Relaxed crystal structures

AgHgCl4 (P21/c), relaxed in r2SCAN+rVV10:
{"group": "P2_1/c", "cell": {"a": 7.235, "b": 3.711, "c": 12.913, "beta": 118.32}, "sites": [["Ag", "2a", 0, 0, 0], ["Hg", "2d", 0.5, 0, 0.5], ["Cl", "4e", 0.0142, 0.0019, 0.3748], ["Cl", "4e", 0.469, 0.6017, 0.6329]]}

AgHgCl4 (P21/c), relaxed in r2SCAN+rVV10:
{"group": "P2_1/c", "cell": {"a": 7.562, "b": 5.749, "c": 7.044, "beta": 101.71}, "sites": [["Ag", "2a", 0, 0, 0], ["Hg", "2d", 0.5, 0, 0.5], ["Cl", "4e", 0.1325, 0.261, 0.7871], ["Cl", "4e", 0.3516, 0.8106, 0.1107]]}

CuHgCl4 (P21/c), relaxed in r2SCAN+rVV10:
{"group": "P2_1/c", "cell": {"a": 6.199, "b": 6.032, "c": 7.111, "beta": 98.39}, "sites": [["Cu", "2a", 0, 0, 0], ["Hg", "2d", 0.5, 0, 0.5], ["Cl", "4e", 0.1353, 0.2109, 0.6728], ["Cl", "4e", 0.339, 0.8299, 0.104]]}

CuPdCl4 (P21/c), relaxed in r2SCAN+rVV10:
{"group": "P2_1/c", "cell": {"a": 11.545, "b": 3.717, "c": 6.279, "beta": 109.34}, "sites": [["Cu", "2a", 0, 0, 0], ["Pd", "2b", 0.5, 0, 0], ["Cl", "4e", 0.118, 0.386, 0.2707], ["Cl", "4e", 0.6289, 0.2596, 0.3253]]}

MgTiCl4 (P2/c), relaxed in r2SCAN+rVV10:
{"group": "P2/c", "cell": {"a": 5.791, "b": 7.323, "c": 6.273, "beta": 89.66}, "sites": [["Ti", "2e", 0, 0.12, 0.25], ["Mg", "2e", 0, 0.622, 0.25], ["Cl", "4g", 0.2401, 0.1317, 0.5862], ["Cl", "4g", 0.235, 0.6239, 0.5801]]}

MgScCl4 (P-3m1), relaxed in r2SCAN+rVV10:
{"group": "P-3m1", "cell": {"a": 3.537, "c": 24.357}, "sites": [["Sc", "2d", "2/3", "1/3", 0.1289], ["Mg", "2c", 0, 0, 0.3789], ["Cl", "2d", "1/3", "2/3", 0.0627], ["Cl", "2d", "1/3", "2/3", 0.1952], ["Cl", "2d", "2/3", "1/3", 0.3217], ["Cl", "2d", "1/3", "2/3", 0.4362]]}

YMgCl4 (P-3m1), relaxed in r2SCAN+rVV10:
{"group": "P-3m1", "cell": {"a": 3.662, "c": 24.511}, "sites": [["Y", "2d", "2/3", "1/3", 0.1323], ["Mg", "2c", 0, 0, 0.3824], ["Cl", "2d", "1/3", "2/3", 0.0614], ["Cl", "2d", "1/3", "2/3", 0.2032], ["Cl", "2d", "2/3", "1/3", 0.3273], ["Cl", "2d", "1/3", "2/3", 0.4374]]}

TiVCl4 (P2/c), relaxed in r2SCAN+rVV10:
{"group": "P2/c", "cell": {"a": 5.852, "b": 7.091, "c": 6.203, "beta": 90.44}, "sites": [["Ti", "2e", 0, 0.1276, 0.25], ["V", "2e", 0, 0.6314, 0.25], ["Cl", "4g", 0.2452, 0.1244, 0.5849], ["Cl", "4g", 0.2385, 0.6168, 0.5805]]}

BaCuCl4 (Cmc21), relaxed in r2SCAN+rVV10:
{"group": "Cmc2_1", "cell": {"a": 5.465, "b": 16.485, "c": 6.389}, "sites": [["Ba", "4a", 0.5, 0.3726, 0.438], ["Cu", "4a", 0, 0.4036, -0.0243], ["Cl", "4a", 0, 0.328, 0.6863], ["Cl", "4a", 0, 0.2934, 0.1848], ["Cl", "4a", 0, 0.4749, 0.289], ["Cl", "4a", 0.5, 0.4239, -0.0409]]}

BaAgCl4 (Cmc21), relaxed in r2SCAN+rVV10:
{"group": "Cmc2_1", "cell": {"a": 5.38, "b": 17.08, "c": 6.784}, "sites": [["Ba", "4a", 0.5, 0.3648, 0.438], ["Ag", "4a", 0, 0.4014, -0.0064], ["Cl", "4a", 0, 0.3287, 0.6832], ["Cl", "4a", 0, 0.286, 0.2127], ["Cl", "4a", 0, 0.474, 0.3038], ["Cl", "4a", 0.5, 0.4227, -0.0116]]}

LuScCl4 (P-3m1), relaxed in r2SCAN+rVV10:
{"group": "P-3m1", "cell": {"a": 3.536, "c": 25.623}, "sites": [["Sc", "2d", "2/3", "1/3", 0.1231], ["Lu", "2d", "1/3", "2/3", 0.3732], ["Cl", "2d", "1/3", "2/3", 0.0601], ["Cl", "2d", "1/3", "2/3", 0.1861], ["Cl", "2d", "2/3", "1/3", 0.3057], ["Cl", "2d", "2/3", "1/3", 0.4407]]}

MgScCl4 (P2/m), relaxed in r2SCAN+rVV10:
{"group": "P2/m", "cell": {"a": 5.897, "b": 7.066, "c": 6.526, "beta": 92.33}, "sites": [["Sc", "2i", 0, 0.2153, 0], ["Mg", "1c", 0, 0, 0.5], ["Mg", "1f", 0, 0.5, 0.5], ["Cl", "4o", 0.2328, 0.2487, 0.3445], ["Cl", "2m", 0.2673, 0, 0.8083], ["Cl", "2n", 0.2291, 0.5, 0.8359]]}

MgScCl4 (P3m1), relaxed in r2SCAN+rVV10:
{"group": "P3m1", "cell": {"a": 3.538, "c": 12.183}, "sites": [["Sc", "1c", "2/3", "1/3", 0], ["Mg", "1b", "1/3", "2/3", 0.5005], ["Cl", "1b", "1/3", "2/3", 0.1325], ["Cl", "1b", "1/3", "2/3", 0.8676], ["Cl", "1c", "2/3", "1/3", 0.3861], ["Cl", "1a", 0, 0, 0.615]]}
